Relaxed structures: C2/c Pd5B2(100) on F-43m BAs(110)

3 cells of Pd5B2(100) on 5 of BAs(110), with [010] along [001]; the film is strained by +2.9% and −3.7% in the plane and +1.2% along its normal. The learned potential PET-MAD placed the film on the substrate, for up to three pairs of terminations. DFT then relaxed up to 6 Å on each side of the interface, with the rest of the substrate held and the rest of the film rigid, and the same atoms of each slab alone.

The interface (70 As, 94 B and 60 Pd atoms), relaxed in r2SCAN+rVV10:
224
Lattice="0 4.7805 0 -16.9015 0 0 0 0 50.4" pbc="T T F"
As -13.525 1.116 7.641
As -10.144 1.116 7.641
As -6.764 1.116 7.641
As -3.384 1.116 7.641
As -0.004 1.116 7.641
B -15.214 2.119 8.168
B -11.834 2.119 8.168
B -8.454 2.119 8.168
B -5.073 2.119 8.168
B -1.693 2.119 8.168
As -15.211 3.611 9.482
As -11.831 3.611 9.482
As -8.451 3.611 9.482
As -5.071 3.611 9.482
As -1.69 3.611 9.482
B -13.522 4.776 9.467
B -10.142 4.776 9.467
B -6.762 4.776 9.467
B -3.381 4.776 9.467
B -0.001 4.776 9.467
As -16.899 1.188 11.168
As -13.519 1.188 11.168
As -10.138 1.188 11.168
As -6.758 1.188 11.168
As -3.378 1.188 11.168
B -15.209 2.383 11.185
B -11.828 2.383 11.185
B -8.448 2.383 11.185
B -5.068 2.383 11.185
B -1.688 2.383 11.185
B -13.521 0 12.861
B -10.141 0 12.861
B -6.761 0 12.861
B -3.38 0 12.861
B 0 0 12.861
As -15.211 3.585 12.861
As -11.831 3.585 12.861
As -8.451 3.585 12.861
As -5.07 3.585 12.861
As -1.69 3.585 12.861
As -13.521 1.195 14.551
As -10.141 1.195 14.551
As -6.761 1.195 14.551
As -3.38 1.195 14.551
As 0 1.195 14.551
B -15.211 2.39 14.551
B -11.831 2.39 14.551
B -8.451 2.39 14.551
B -5.07 2.39 14.551
B -1.69 2.39 14.551
B -13.521 0 16.241
B -10.141 0 16.241
B -6.761 0 16.241
B -3.38 0 16.241
B 0 0 16.241
As -15.211 3.585 16.241
As -11.831 3.585 16.241
As -8.451 3.585 16.241
As -5.07 3.585 16.241
As -1.69 3.585 16.241
As -13.521 1.195 17.931
As -10.141 1.195 17.931
As -6.761 1.195 17.931
As -3.38 1.195 17.931
As 0 1.195 17.931
B -15.211 2.39 17.931
B -11.831 2.39 17.931
B -8.451 2.39 17.931
B -5.07 2.39 17.931
B -1.69 2.39 17.931
B -13.521 0 19.621
B -10.141 0 19.621
B -6.761 0 19.621
B -3.38 0 19.621
B 0 0 19.621
As -15.211 3.585 19.621
As -11.831 3.585 19.621
As -8.451 3.585 19.621
As -5.07 3.585 19.621
As -1.69 3.585 19.621
As -13.521 1.195 21.311
As -10.141 1.195 21.311
As -6.761 1.195 21.311
As -3.38 1.195 21.311
As 0 1.195 21.311
B -15.211 2.39 21.311
B -11.831 2.39 21.311
B -8.451 2.39 21.311
B -5.07 2.39 21.311
B -1.69 2.39 21.311
B -13.521 0 23.001
B -10.141 0 23.001
B -6.761 0 23.001
B -3.38 0 23.001
B 0 0 23.001
As -15.211 3.585 23.001
As -11.831 3.585 23.001
As -8.451 3.585 23.001
As -5.07 3.585 23.001
As -1.69 3.585 23.001
As -13.521 1.195 24.692
As -10.141 1.195 24.692
As -6.761 1.195 24.692
As -3.38 1.195 24.692
As 0 1.195 24.692
B -15.211 2.39 24.692
B -11.831 2.39 24.692
B -8.451 2.39 24.692
B -5.07 2.39 24.692
B -1.69 2.39 24.692
B -13.519 0.009 26.375
B -10.146 0.001 26.364
As -15.209 3.592 26.377
As -11.834 3.603 26.378
As -8.45 3.594 26.382
As -5.074 3.586 26.394
As -1.69 3.587 26.389
B -6.761 4.779 26.373
B -3.382 4.774 26.378
B 0 4.777 26.373
As -10.149 1.218 28.044
B -15.202 2.385 28.042
B -11.829 2.408 28.047
B -8.458 2.368 28.036
B -1.698 2.36 28.044
As -16.899 1.197 28.078
As -13.514 1.208 28.074
As -6.765 1.196 28.083
As -3.388 1.192 28.081
B -5.076 2.372 28.068
B -6.777 4.645 29.646
B -10.1 0.05 29.715
B -0.01 4.67 29.673
B -13.539 0.045 29.79
B -3.386 0.006 29.768
As -5.045 3.534 29.836
As -1.729 3.53 29.82
As -15.185 3.571 29.769
As -8.49 3.56 29.781
As -11.793 3.58 29.851
Pd -12.078 1.098 31.176
Pd -9.325 1.494 31.264
Pd -14.759 1.649 31.3
Pd -3.488 1.602 31.256
Pd -6.381 1.004 31.396
Pd -0.629 1.03 31.367
Pd -5.402 3.335 32.45
Pd -11.213 3.36 32.412
Pd -8.341 3.977 32.381
Pd -2.635 4.084 32.403
Pd -16.704 3.338 32.53
Pd -13.959 4.159 32.551
B -15.909 0.5 32.718
B -4.586 0.485 32.684
B -13.134 2.192 32.679
B -10.215 0.376 32.815
B -7.341 2.266 32.871
B -1.708 2.371 33.012
Pd -11.802 1.051 33.978
Pd -8.936 1.546 34.019
Pd -3.311 1.542 34.038
Pd -6.1 1.067 34.073
Pd -0.503 1.054 34.088
Pd -14.62 1.619 34.063
Pd -12.754 3.418 34.947
Pd -7.16 3.448 34.912
Pd -4.338 3.938 34.936
Pd -9.974 3.963 34.907
Pd -1.54 3.446 34.957
Pd -15.569 4 34.977
B -14.338 2.739 36.179
B -3.099 2.736 36.198
B -8.72 2.756 36.165
B -11.527 4.635 36.185
B -5.888 4.62 36.207
B -0.249 4.639 36.225
Pd -13.444 0.884 36.508
Pd -7.808 0.899 36.51
Pd -2.177 0.894 36.53
Pd -16.259 1.721 36.527
Pd -10.633 1.711 36.486
Pd -4.996 1.704 36.52
Pd -12.62 3.341 37.666
Pd -6.986 3.341 37.666
Pd -1.352 3.341 37.666
Pd -15.441 4.04 37.668
Pd -9.807 4.04 37.668
Pd -4.173 4.04 37.668
Pd -11.795 0.85 38.954
Pd -6.161 0.85 38.954
Pd -0.527 0.85 38.954
Pd -14.608 1.754 38.957
Pd -8.974 1.754 38.957
Pd -3.34 1.754 38.957
B -16.553 2.754 39.069
B -10.919 2.754 39.069
B -5.285 2.754 39.069
B -13.742 4.625 39.061
B -8.108 4.625 39.061
B -2.475 4.625 39.061
Pd -12.537 3.275 40.343
Pd -6.903 3.275 40.343
Pd -1.27 3.275 40.343
Pd -15.356 4.115 40.344
Pd -9.722 4.115 40.344
Pd -4.088 4.115 40.344
Pd -13.345 0.861 41.549
Pd -7.711 0.861 41.549
Pd -2.078 0.861 41.549
Pd -16.162 1.75 41.547
Pd -10.528 1.75 41.547
Pd -4.894 1.75 41.547
B -15.11 0.16 42.354
B -9.476 0.16 42.354
B -3.842 0.16 42.354
B -12.291 2.452 42.352
B -6.657 2.452 42.352
B -1.024 2.452 42.352
Pd -14.186 3.168 42.835
Pd -8.552 3.168 42.835
Pd -2.918 3.168 42.835
Pd -11.369 4.223 42.835
Pd -5.735 4.223 42.835
Pd -0.101 4.223 42.835

The strained slab of C2/c Pd5B2(100) alone (24 B and 60 Pd atoms), relaxed in r2SCAN+rVV10:
84
Lattice="0 4.7805 0 -16.9015 0 0 0 0 25.6" pbc="T T F"
Pd -12.964 1.32 7.157
Pd -7.33 1.32 7.156
Pd -1.696 1.32 7.157
Pd -15.781 1.472 7.155
Pd -10.146 1.472 7.156
Pd -4.513 1.472 7.156
Pd -14.383 3.802 7.763
Pd -11.565 3.772 7.763
Pd -8.749 3.802 7.765
Pd -5.932 3.771 7.765
Pd -3.115 3.801 7.763
Pd -0.297 3.771 7.766
B -15.797 0.225 8.688
B -10.165 0.225 8.689
B -4.53 0.224 8.689
B -12.982 2.57 8.689
B -7.349 2.568 8.689
B -1.715 2.568 8.689
Pd -11.639 1.311 9.715
Pd -6.004 1.31 9.715
Pd -0.371 1.31 9.715
Pd -14.456 1.485 9.714
Pd -8.822 1.484 9.715
Pd -3.188 1.484 9.715
Pd -12.968 3.692 10.498
Pd -7.335 3.691 10.498
Pd -1.701 3.691 10.498
Pd -15.785 3.885 10.499
Pd -10.151 3.884 10.499
Pd -4.517 3.884 10.499
B -14.359 2.822 11.778
B -8.725 2.821 11.778
B -3.091 2.822 11.779
B -11.544 4.76 11.774
B -5.911 4.761 11.771
B -0.277 4.761 11.772
Pd -13.372 1.037 12.196
Pd -7.738 1.037 12.197
Pd -2.104 1.037 12.197
Pd -16.187 1.761 12.196
Pd -10.553 1.761 12.197
Pd -4.919 1.761 12.197
Pd -12.559 3.44 13.267
Pd -6.925 3.44 13.267
Pd -1.291 3.44 13.267
Pd -15.38 4.14 13.269
Pd -9.747 4.14 13.269
Pd -4.113 4.14 13.269
Pd -11.734 0.949 14.555
Pd -6.1 0.949 14.555
Pd -0.466 0.949 14.555
Pd -14.547 1.853 14.558
Pd -8.913 1.853 14.558
Pd -3.279 1.853 14.558
B -16.492 2.854 14.669
B -10.858 2.854 14.669
B -5.224 2.854 14.669
B -13.682 4.724 14.662
B -8.048 4.724 14.662
B -2.414 4.724 14.662
Pd -12.476 3.374 15.944
Pd -6.843 3.374 15.944
Pd -1.209 3.374 15.944
Pd -15.295 4.214 15.945
Pd -9.661 4.214 15.945
Pd -4.027 4.214 15.945
Pd -16.101 1.849 17.147
Pd -10.468 1.849 17.147
Pd -4.834 1.849 17.147
Pd -13.285 0.96 17.15
Pd -7.651 0.96 17.15
Pd -2.017 0.96 17.15
B -15.049 0.26 17.954
B -9.415 0.26 17.954
B -3.781 0.26 17.954
B -12.231 2.552 17.952
B -6.597 2.552 17.952
B -0.963 2.552 17.952
Pd -14.125 3.268 18.436
Pd -8.492 3.268 18.436
Pd -2.858 3.268 18.436
Pd -11.308 4.323 18.436
Pd -5.674 4.323 18.436
Pd -0.041 4.323 18.436

The interface (70 As, 94 B and 60 Pd atoms), relaxed in r2SCAN+rVV10:
224
Lattice="0 4.7805 0 -16.9015 0 0 0 0 50.4" pbc="T T F"
As -13.525 1.116 7.501
As -10.144 1.116 7.501
As -6.764 1.116 7.501
As -3.384 1.116 7.501
As -0.004 1.116 7.501
B -15.214 2.119 8.027
B -11.834 2.119 8.027
B -8.454 2.119 8.027
B -5.073 2.119 8.027
B -1.693 2.119 8.027
As -15.211 3.611 9.342
As -11.831 3.611 9.342
As -8.451 3.611 9.342
As -5.071 3.611 9.342
As -1.69 3.611 9.342
B -13.522 4.776 9.326
B -10.142 4.776 9.326
B -6.762 4.776 9.326
B -3.381 4.776 9.326
B -0.001 4.776 9.326
As -16.899 1.188 11.028
As -13.519 1.188 11.028
As -10.138 1.188 11.028
As -6.758 1.188 11.028
As -3.378 1.188 11.028
B -15.209 2.383 11.045
B -11.828 2.383 11.045
B -8.448 2.383 11.045
B -5.068 2.383 11.045
B -1.688 2.383 11.045
B -13.521 0 12.72
B -10.141 0 12.72
B -6.761 0 12.72
B -3.38 0 12.72
B 0 0 12.72
As -15.211 3.585 12.72
As -11.831 3.585 12.72
As -8.451 3.585 12.72
As -5.07 3.585 12.72
As -1.69 3.585 12.72
As -13.521 1.195 14.41
As -10.141 1.195 14.41
As -6.761 1.195 14.41
As -3.38 1.195 14.41
As 0 1.195 14.41
B -15.211 2.39 14.41
B -11.831 2.39 14.41
B -8.451 2.39 14.41
B -5.07 2.39 14.41
B -1.69 2.39 14.41
B -13.521 0 16.1
B -10.141 0 16.1
B -6.761 0 16.1
B -3.38 0 16.1
B 0 0 16.1
As -15.211 3.585 16.1
As -11.831 3.585 16.1
As -8.451 3.585 16.1
As -5.07 3.585 16.1
As -1.69 3.585 16.1
As -13.521 1.195 17.791
As -10.141 1.195 17.791
As -6.761 1.195 17.791
As -3.38 1.195 17.791
As 0 1.195 17.791
B -15.211 2.39 17.791
B -11.831 2.39 17.791
B -8.451 2.39 17.791
B -5.07 2.39 17.791
B -1.69 2.39 17.791
B -13.521 0 19.481
B -10.141 0 19.481
B -6.761 0 19.481
B -3.38 0 19.481
B 0 0 19.481
As -15.211 3.585 19.481
As -11.831 3.585 19.481
As -8.451 3.585 19.481
As -5.07 3.585 19.481
As -1.69 3.585 19.481
As -13.521 1.195 21.171
As -10.141 1.195 21.171
As -6.761 1.195 21.171
As -3.38 1.195 21.171
As 0 1.195 21.171
B -15.211 2.39 21.171
B -11.831 2.39 21.171
B -8.451 2.39 21.171
B -5.07 2.39 21.171
B -1.69 2.39 21.171
B -13.521 0 22.861
B -10.141 0 22.861
B -6.761 0 22.861
B -3.38 0 22.861
B 0 0 22.861
As -15.211 3.585 22.861
As -11.831 3.585 22.861
As -8.451 3.585 22.861
As -5.07 3.585 22.861
As -1.69 3.585 22.861
As -13.521 1.195 24.551
As -10.141 1.195 24.551
As -6.761 1.195 24.551
As -3.38 1.195 24.551
As 0 1.195 24.551
B -15.211 2.39 24.551
B -11.831 2.39 24.551
B -8.451 2.39 24.551
B -5.07 2.39 24.551
B -1.69 2.39 24.551
B -6.763 0.009 26.235
B -3.381 0.003 26.227
As -15.211 3.567 26.246
As -11.833 3.573 26.238
As -5.075 3.6 26.239
As -1.689 3.594 26.24
B -13.523 4.758 26.234
B -10.137 4.766 26.23
B -0.001 4.769 26.236
As -8.448 3.591 26.251
As -10.134 1.186 27.925
As -6.762 1.216 27.94
As -3.38 1.222 27.913
As -0.01 1.166 27.949
B -15.218 2.339 27.909
B -11.823 2.34 27.881
B -8.457 2.391 27.93
B -5.069 2.406 27.915
B -1.685 2.383 27.897
As -13.519 1.145 27.96
B -10.192 0.016 29.618
B -3.376 0.012 29.554
As -11.773 3.467 29.626
B -13.501 4.564 29.57
B -6.768 4.724 29.553
As -15.247 3.472 29.652
As -1.712 3.528 29.719
As -8.491 3.554 29.744
As -5.057 3.623 29.656
B -16.881 4.778 29.682
Pd -7.652 1.104 31.146
Pd -2.064 1.054 31.094
Pd -10.519 1.655 31.142
Pd -13.401 1.092 31.216
Pd -16.222 1.616 31.171
Pd -4.875 1.69 31.194
B -14.954 0.5 32.514
B -9.328 0.477 32.507
B -3.636 0.489 32.507
B -6.477 2.244 32.523
Pd -8.446 3.37 32.487
Pd -2.769 3.356 32.48
Pd -11.286 4.182 32.514
Pd -5.595 4.163 32.543
B -12.107 2.301 32.64
B -0.832 2.271 32.595
Pd -14.105 3.377 32.583
Pd -16.89 4.184 32.654
Pd -13.281 1.032 33.896
Pd -7.654 1.015 33.869
Pd -2.018 1.028 33.875
Pd -16.066 1.723 33.911
Pd -10.44 1.7 33.883
Pd -4.821 1.672 33.9
Pd -12.427 3.331 35.062
Pd -6.798 3.313 35.071
Pd -1.156 3.306 35.112
Pd -3.973 4.14 35.075
Pd -15.234 4.185 35.109
Pd -9.606 4.157 35.075
B -11.529 0.388 35.401
B -5.896 0.381 35.395
B -0.27 0.39 35.381
B -14.348 2.321 35.43
B -8.718 2.297 35.394
B -3.083 2.302 35.419
Pd -13.16 1.014 36.593
Pd -7.526 1.014 36.593
Pd -1.893 1.014 36.593
Pd -15.989 1.669 36.591
Pd -10.355 1.669 36.591
Pd -4.721 1.669 36.591
Pd -14.074 3.401 37.583
Pd -8.44 3.401 37.583
Pd -2.807 3.401 37.583
Pd -16.9 4.056 37.581
Pd -11.266 4.056 37.581
Pd -5.632 4.056 37.581
B -15.682 2.796 38.796
B -10.049 2.796 38.796
B -4.415 2.796 38.796
B -12.866 4.665 38.8
B -7.232 4.665 38.8
B -1.599 4.665 38.8
Pd -14.779 0.933 39.082
Pd -9.145 0.933 39.082
Pd -3.511 0.933 39.082
Pd -11.961 1.746 39.089
Pd -6.328 1.746 39.089
Pd -0.694 1.746 39.089
Pd -13.936 3.401 40.277
Pd -8.302 3.401 40.277
Pd -2.668 3.401 40.277
Pd -16.752 4.061 40.276
Pd -11.118 4.061 40.276
Pd -5.484 4.061 40.276
Pd -13.12 0.936 41.636
Pd -7.487 0.936 41.636
Pd -1.853 0.936 41.636
Pd -15.935 1.745 41.633
Pd -10.302 1.745 41.633
Pd -4.668 1.745 41.633
B -12.255 2.842 41.723
B -6.622 2.842 41.723
B -0.988 2.842 41.723
B -15.072 4.62 41.728
B -9.438 4.62 41.728
B -3.804 4.62 41.728
Pd -13.937 3.348 42.945
Pd -8.303 3.348 42.945
Pd -2.67 3.348 42.945
Pd -16.755 4.112 42.944
Pd -11.121 4.112 42.944
Pd -5.488 4.112 42.944

The strained slab of C2/c Pd5B2(100) alone (24 B and 60 Pd atoms), relaxed in r2SCAN+rVV10:
84
Lattice="0 4.7805 0 -16.9015 0 0 0 0 25.6" pbc="T T F"
Pd -13.257 0.976 6.942
Pd -7.624 0.976 6.942
Pd -1.99 0.977 6.942
Pd -16.075 1.733 6.942
Pd -10.441 1.732 6.942
Pd -4.807 1.733 6.942
B -14.936 0.454 8.153
B -9.303 0.453 8.153
B -3.669 0.454 8.153
B -12.12 2.255 8.154
B -6.486 2.255 8.154
B -0.852 2.255 8.155
Pd -14.074 3.343 8.288
Pd -8.44 3.342 8.288
Pd -2.806 3.343 8.288
Pd -16.89 4.147 8.288
Pd -11.256 4.146 8.288
Pd -5.623 4.146 8.288
Pd -13.263 1.031 9.606
Pd -7.629 1.03 9.606
Pd -1.995 1.031 9.606
Pd -16.079 1.677 9.605
Pd -10.445 1.677 9.605
Pd -4.811 1.677 9.605
Pd -12.393 3.328 10.827
Pd -6.759 3.328 10.828
Pd -1.125 3.328 10.828
Pd -15.208 4.16 10.831
Pd -9.574 4.16 10.831
Pd -3.94 4.16 10.832
B -11.513 0.412 11.078
B -5.88 0.412 11.078
B -0.246 0.412 11.078
B -14.332 2.292 11.082
B -8.698 2.292 11.082
B -3.065 2.292 11.082
Pd -13.124 1.028 12.305
Pd -7.49 1.028 12.305
Pd -1.857 1.028 12.305
Pd -15.953 1.684 12.304
Pd -10.319 1.684 12.304
Pd -4.685 1.684 12.304
Pd -14.038 3.415 13.296
Pd -8.404 3.415 13.296
Pd -2.771 3.415 13.296
Pd -16.864 4.071 13.294
Pd -11.23 4.071 13.294
Pd -5.596 4.071 13.294
B -15.646 2.81 14.508
B -10.013 2.81 14.508
B -4.379 2.81 14.508
B -12.83 4.68 14.513
B -7.197 4.68 14.513
B -1.563 4.68 14.513
Pd -14.743 0.947 14.794
Pd -9.109 0.947 14.794
Pd -3.475 0.947 14.794
Pd -11.925 1.76 14.802
Pd -6.292 1.76 14.802
Pd -0.658 1.76 14.802
Pd -13.9 3.415 15.99
Pd -8.266 3.415 15.99
Pd -2.632 3.415 15.99
Pd -16.715 4.075 15.989
Pd -11.082 4.075 15.989
Pd -5.448 4.075 15.989
Pd -13.084 0.951 17.348
Pd -7.451 0.951 17.348
Pd -1.817 0.951 17.348
Pd -15.899 1.759 17.345
Pd -10.265 1.759 17.345
Pd -4.632 1.759 17.345
B -12.22 2.857 17.436
B -6.586 2.857 17.436
B -0.952 2.857 17.436
B -15.036 4.634 17.44
B -9.402 4.634 17.44
B -3.768 4.634 17.44
Pd -13.901 3.362 18.658
Pd -8.268 3.362 18.658
Pd -2.634 3.362 18.658
Pd -16.719 4.126 18.656
Pd -11.085 4.126 18.656
Pd -5.452 4.126 18.656

The interface (70 As, 94 B and 60 Pd atoms), relaxed in r2SCAN+rVV10:
224
Lattice="0 4.7805 0 -16.9015 0 0 0 0 50.4" pbc="T T F"
As -13.525 1.116 7.52
As -10.144 1.116 7.52
As -6.764 1.116 7.52
As -3.384 1.116 7.52
As -0.004 1.116 7.52
B -15.214 2.119 8.047
B -11.834 2.119 8.047
B -8.454 2.119 8.047
B -5.073 2.119 8.047
B -1.693 2.119 8.047
B -13.522 4.776 9.346
B -10.142 4.776 9.346
B -6.762 4.776 9.346
B -3.381 4.776 9.346
B -0.001 4.776 9.346
As -15.211 3.611 9.361
As -11.831 3.611 9.361
As -8.451 3.611 9.361
As -5.071 3.611 9.361
As -1.69 3.611 9.361
As -16.899 1.188 11.047
As -13.519 1.188 11.047
As -10.138 1.188 11.047
As -6.758 1.188 11.047
As -3.378 1.188 11.047
B -15.209 2.383 11.064
B -11.828 2.383 11.064
B -8.448 2.383 11.064
B -5.068 2.383 11.064
B -1.688 2.383 11.064
B -13.521 0 12.739
B -10.141 0 12.739
B -6.761 0 12.739
B -3.38 0 12.739
B 0 0 12.739
As -15.211 3.585 12.739
As -11.831 3.585 12.739
As -8.451 3.585 12.739
As -5.07 3.585 12.739
As -1.69 3.585 12.739
As -13.521 1.195 14.43
As -10.141 1.195 14.43
As -6.761 1.195 14.43
As -3.38 1.195 14.43
As 0 1.195 14.43
B -15.211 2.39 14.43
B -11.831 2.39 14.43
B -8.451 2.39 14.43
B -5.07 2.39 14.43
B -1.69 2.39 14.43
B -13.521 0 16.12
B -10.141 0 16.12
B -6.761 0 16.12
B -3.38 0 16.12
B 0 0 16.12
As -15.211 3.585 16.12
As -11.831 3.585 16.12
As -8.451 3.585 16.12
As -5.07 3.585 16.12
As -1.69 3.585 16.12
As -13.521 1.195 17.81
As -10.141 1.195 17.81
As -6.761 1.195 17.81
As -3.38 1.195 17.81
As 0 1.195 17.81
B -15.211 2.39 17.81
B -11.831 2.39 17.81
B -8.451 2.39 17.81
B -5.07 2.39 17.81
B -1.69 2.39 17.81
B -13.521 0 19.5
B -10.141 0 19.5
B -6.761 0 19.5
B -3.38 0 19.5
B 0 0 19.5
As -15.211 3.585 19.5
As -11.831 3.585 19.5
As -8.451 3.585 19.5
As -5.07 3.585 19.5
As -1.69 3.585 19.5
As -13.521 1.195 21.19
As -10.141 1.195 21.19
As -6.761 1.195 21.19
As -3.38 1.195 21.19
As 0 1.195 21.19
B -15.211 2.39 21.19
B -11.831 2.39 21.19
B -8.451 2.39 21.19
B -5.07 2.39 21.19
B -1.69 2.39 21.19
B -13.521 0 22.88
B -10.141 0 22.88
B -6.761 0 22.88
B -3.38 0 22.88
B 0 0 22.88
As -15.211 3.585 22.88
As -11.831 3.585 22.88
As -8.451 3.585 22.88
As -5.07 3.585 22.88
As -1.69 3.585 22.88
As -13.521 1.195 24.57
As -10.141 1.195 24.57
As -6.761 1.195 24.57
As -3.38 1.195 24.57
As 0 1.195 24.57
B -15.211 2.39 24.57
B -11.831 2.39 24.57
B -8.451 2.39 24.57
B -5.07 2.39 24.57
B -1.69 2.39 24.57
As -1.681 3.587 26.244
B -10.136 4.771 26.247
B -3.383 4.772 26.244
B -6.757 0.018 26.276
As -15.21 3.56 26.266
As -11.832 3.58 26.252
As -8.444 3.594 26.255
As -5.074 3.596 26.259
B -16.894 4.767 26.266
B -13.522 4.761 26.277
As -10.136 1.194 27.935
As -3.368 1.219 27.907
B -15.197 2.33 27.941
B -11.83 2.35 27.893
B -8.449 2.403 27.935
B -5.052 2.41 27.939
B -1.688 2.368 27.889
As -13.501 1.147 28
As -6.753 1.233 27.987
As -0.007 1.156 27.991
B -3.306 0.115 29.613
As -15.183 3.531 29.611
As -1.752 3.504 29.597
As -8.455 3.636 29.625
As -5.005 3.676 29.635
B -10.168 4.765 29.596
B -6.763 0.029 29.675
As -11.78 3.447 29.658
B -0.026 4.625 29.651
B -13.481 4.746 29.779
Pd -11.234 1.192 31.116
Pd -2.893 1.741 31.168
Pd -14.223 1.933 31.283
Pd -5.613 0.935 31.365
Pd -0.022 0.974 31.432
Pd -8.395 1.97 31.398
B -13.222 0.163 31.614
B -4.798 2.866 31.579
B -7.437 0.167 31.906
B -1.864 0.244 32.028
B -10.232 2.658 32.031
B -15.939 2.787 31.991
Pd -12.032 3.586 32.651
Pd -9.274 4.362 32.679
Pd -6.421 3.393 32.824
Pd -0.821 3.413 32.785
Pd -3.604 4.157 32.759
Pd -14.8 4.263 32.854
Pd -12.881 1.178 33.793
Pd -4.431 1.793 33.848
Pd -7.274 1.029 33.904
Pd -1.662 1.063 33.939
Pd -15.741 1.846 33.912
Pd -10.103 1.869 33.928
B -14.485 0.537 35.089
B -6.058 2.355 35.141
B -8.899 0.497 35.186
B -3.292 0.517 35.192
B -11.736 2.376 35.201
B -0.45 2.405 35.204
Pd -13.653 3.416 35.337
Pd -8.036 3.385 35.297
Pd -2.417 3.4 35.314
Pd -16.47 4.279 35.32
Pd -10.862 4.281 35.276
Pd -5.223 4.26 35.309
Pd -12.841 1.091 36.585
Pd -7.207 1.091 36.585
Pd -1.574 1.091 36.585
Pd -15.663 1.79 36.588
Pd -10.029 1.79 36.588
Pd -4.395 1.79 36.588
Pd -12.058 3.391 37.831
Pd -6.424 3.391 37.831
Pd -0.791 3.391 37.831
Pd -14.863 4.258 37.837
Pd -9.229 4.258 37.837
Pd -3.595 4.258 37.837
B -16.792 0.5 38.053
B -11.158 0.5 38.053
B -5.524 0.5 38.053
B -13.982 2.359 38.055
B -8.348 2.359 38.055
B -2.714 2.359 38.055
Pd -12.777 1.109 39.294
Pd -7.144 1.109 39.294
Pd -1.51 1.109 39.294
Pd -15.598 1.758 39.296
Pd -9.964 1.758 39.296
Pd -4.33 1.758 39.296
Pd -13.676 3.516 40.261
Pd -8.043 3.516 40.261
Pd -2.409 3.516 40.261
Pd -16.494 4.131 40.258
Pd -10.86 4.131 40.258
Pd -5.226 4.131 40.258
B -15.235 2.972 41.648
B -9.601 2.972 41.648
B -3.968 2.972 41.648
B -12.421 4.682 41.643
B -6.787 4.682 41.643
B -1.153 4.682 41.643
Pd -14.396 1.05 41.742
Pd -8.763 1.05 41.742
Pd -3.129 1.05 41.742
Pd -11.579 1.821 41.742
Pd -5.945 1.821 41.742
Pd -0.312 1.821 41.742
Pd -13.535 3.475 42.935
Pd -7.901 3.475 42.935
Pd -2.267 3.475 42.935
Pd -16.356 4.178 42.932
Pd -10.722 4.178 42.932
Pd -5.088 4.178 42.932

The strained slab of C2/c Pd5B2(100) alone (24 B and 60 Pd atoms), relaxed in r2SCAN+rVV10:
84
Lattice="0 4.7805 0 -16.9015 0 0 0 0 25.6" pbc="T T F"
Pd -16.84 0.794 7.082
Pd -11.206 0.794 7.081
Pd -5.572 0.793 7.081
Pd -14.023 1.84 7.082
Pd -8.389 1.839 7.082
Pd -2.755 1.839 7.081
B -13.121 0.054 7.497
B -7.487 0.054 7.497
B -1.853 0.054 7.497
B -15.938 2.579 7.497
B -10.304 2.579 7.497
B -4.67 2.578 7.497
Pd -12.055 3.274 8.342
Pd -6.421 3.273 8.343
Pd -0.788 3.273 8.342
Pd -14.872 4.14 8.342
Pd -9.239 4.14 8.342
Pd -3.605 4.14 8.342
Pd -12.867 0.892 9.522
Pd -7.233 0.892 9.522
Pd -1.6 0.892 9.522
Pd -15.684 1.742 9.523
Pd -10.05 1.742 9.523
Pd -4.417 1.741 9.523
B -14.502 0.375 10.801
B -8.868 0.375 10.802
B -3.234 0.375 10.802
B -11.687 2.262 10.799
B -6.053 2.262 10.798
B -0.419 2.262 10.799
Pd -13.636 3.255 10.915
Pd -8.002 3.254 10.915
Pd -2.368 3.254 10.915
Pd -16.451 4.161 10.918
Pd -10.817 4.161 10.918
Pd -5.183 4.161 10.918
Pd -12.8 0.968 12.207
Pd -7.166 0.968 12.207
Pd -1.532 0.968 12.207
Pd -15.621 1.667 12.209
Pd -9.987 1.667 12.209
Pd -4.353 1.667 12.209
Pd -12.017 3.268 13.452
Pd -6.383 3.268 13.452
Pd -0.749 3.268 13.452
Pd -14.821 4.135 13.458
Pd -9.187 4.135 13.458
Pd -3.553 4.135 13.458
B -16.75 0.377 13.674
B -11.116 0.377 13.674
B -5.482 0.377 13.674
B -13.94 2.236 13.676
B -8.306 2.236 13.676
B -2.672 2.236 13.676
Pd -12.736 0.986 14.916
Pd -7.102 0.986 14.916
Pd -1.468 0.986 14.916
Pd -15.556 1.635 14.917
Pd -9.922 1.635 14.917
Pd -4.288 1.635 14.917
Pd -13.635 3.393 15.883
Pd -8.001 3.393 15.883
Pd -2.367 3.393 15.883
Pd -16.452 4.008 15.879
Pd -10.819 4.008 15.879
Pd -5.185 4.008 15.879
B -15.194 2.849 17.269
B -9.56 2.849 17.269
B -3.926 2.849 17.269
B -12.379 4.559 17.264
B -6.745 4.559 17.264
B -1.111 4.559 17.264
Pd -14.355 0.927 17.363
Pd -8.721 0.927 17.363
Pd -3.087 0.927 17.363
Pd -11.538 1.698 17.364
Pd -5.904 1.698 17.364
Pd -0.27 1.698 17.364
Pd -13.493 3.352 18.556
Pd -7.859 3.352 18.556
Pd -2.225 3.352 18.556
Pd -16.314 4.055 18.554
Pd -10.681 4.055 18.554
Pd -5.047 4.055 18.554
